Relaxed surfaces of ScBiO4 (Cmmm)

Miller indices refer to the conventional cell with roughly a = 6.8 Å, b = 7.0 Å, c = 3.3 Å. A slab's termination, or an adsorbate's site, needn't be the most stable one. Unless it was free, the lattice is the bulk crystal's, which may come from another functional.

A (010) slab with H added as an adsorbate (6 Bi, 1 H, 24 O and 6 Sc atoms, net moment 1 μB), relaxed in r2SCAN with the first 12 atoms held:
37
Lattice="6.5645 0 0 0 6.7353 0 0 0 24.6216" pbc="T T F"
O 6.56 0.004 6.195
O 3.278 6.733 6.195
Bi 1.637 0.005 7.48
Bi 4.919 0.005 7.482
O 1.638 2.11 7.486
O 4.918 2.11 7.488
O 1.635 4.635 7.495
O 4.92 4.635 7.497
Sc 3.278 3.373 7.676
Sc 6.56 3.372 7.677
O 3.278 0.005 8.935
O 6.562 0.008 8.935
O 0.002 3.426 9.702
O 3.275 3.428 9.703
Sc 3.279 0.051 11.038
Sc 6.557 0.052 11.041
O 1.633 1.346 11.067
O 4.916 1.34 11.064
Bi 1.637 3.412 11.065
Bi 4.922 3.406 11.064
O 1.64 5.476 11.181
O 4.922 5.473 11.169
O 0.006 3.341 12.489
O 3.272 3.339 12.483
O 3.279 0.211 13.258
O 6.545 0.204 13.258
Sc 3.336 3.468 14.444
Sc 6.485 3.481 14.456
O 1.638 4.606 14.587
O 4.908 4.72 14.593
Bi 1.63 6.674 14.617
Bi 4.911 0.113 14.71
O 4.911 2.212 14.869
O 1.623 2.195 15.175
O 0.013 6.691 15.975
O 3.242 6.71 15.982
H 1.633 2.019 16.128

A (010) slab with H added as an adsorbate (6 Bi, 1 H, 24 O and 6 Sc atoms), relaxed in r2SCAN with the first 12 atoms held:
37
Lattice="6.5645 0 0 0 6.7353 0 0 0 24.6216" pbc="T T F"
O 6.56 0.004 6.195
O 3.278 6.733 6.195
Bi 1.637 0.005 7.48
Bi 4.919 0.005 7.482
O 1.638 2.11 7.486
O 4.918 2.11 7.488
O 1.635 4.635 7.495
O 4.92 4.635 7.497
Sc 3.278 3.373 7.676
Sc 6.56 3.372 7.677
O 3.278 0.005 8.935
O 6.562 0.008 8.935
O 3.278 3.377 9.709
O 6.56 3.373 9.708
Sc 3.278 0.005 11.029
Sc 6.561 0.009 11.031
O 1.63 1.311 11.124
O 4.919 1.311 11.123
Bi 1.638 3.376 11.074
Bi 4.918 3.376 11.074
O 1.634 5.441 11.127
O 4.93 5.441 11.126
O 3.278 3.385 12.488
O 6.56 3.379 12.465
O 3.278 6.716 13.209
O 6.561 0.012 13.324
Sc 3.278 3.375 14.488
Sc 6.561 3.354 14.45
Bi 1.688 0.004 14.628
Bi 4.868 0.005 14.628
O 1.634 2.105 14.737
O 4.926 2.106 14.741
O 1.61 4.635 14.8
O 4.943 4.635 14.797
O 3.278 0.01 15.982
O 6.562 0.078 16.128
H -0.001 6.032 16.698

A (010) slab (6 Bi, 24 O and 6 Sc atoms), relaxed in r2SCAN with the first 12 atoms held:
36
Lattice="6.5645 0 0 0 6.7353 0 0 0 24.6216" pbc="T T F"
O 6.56 0.004 6.195
O 3.278 6.733 6.195
Bi 1.637 0.005 7.48
Bi 4.919 0.005 7.482
O 1.638 2.11 7.486
O 4.918 2.11 7.488
O 1.635 4.635 7.495
O 4.92 4.635 7.497
Sc 3.278 3.373 7.676
Sc 6.56 3.372 7.677
O 3.278 0.005 8.935
O 6.562 0.008 8.935
O 3.278 3.366 9.708
O 6.561 3.365 9.708
Sc 3.278 0 11.065
Sc 6.561 0 11.062
O 1.637 1.328 11.069
O 4.92 1.328 11.069
Bi 1.637 3.367 11.065
Bi 4.919 3.367 11.064
O 1.636 5.406 11.061
O 4.92 5.406 11.06
O 3.278 3.369 12.419
O 6.56 3.368 12.419
O 3.278 6.73 13.195
O 6.56 6.732 13.195
Sc 3.278 3.361 14.451
Sc 6.56 3.36 14.45
O 1.637 2.1 14.632
O 4.919 2.1 14.633
O 1.638 4.624 14.635
O 4.919 4.624 14.636
Bi 1.637 6.729 14.647
Bi 4.919 6.729 14.647
O 3.278 6.732 15.933
O 6.56 6.732 15.934
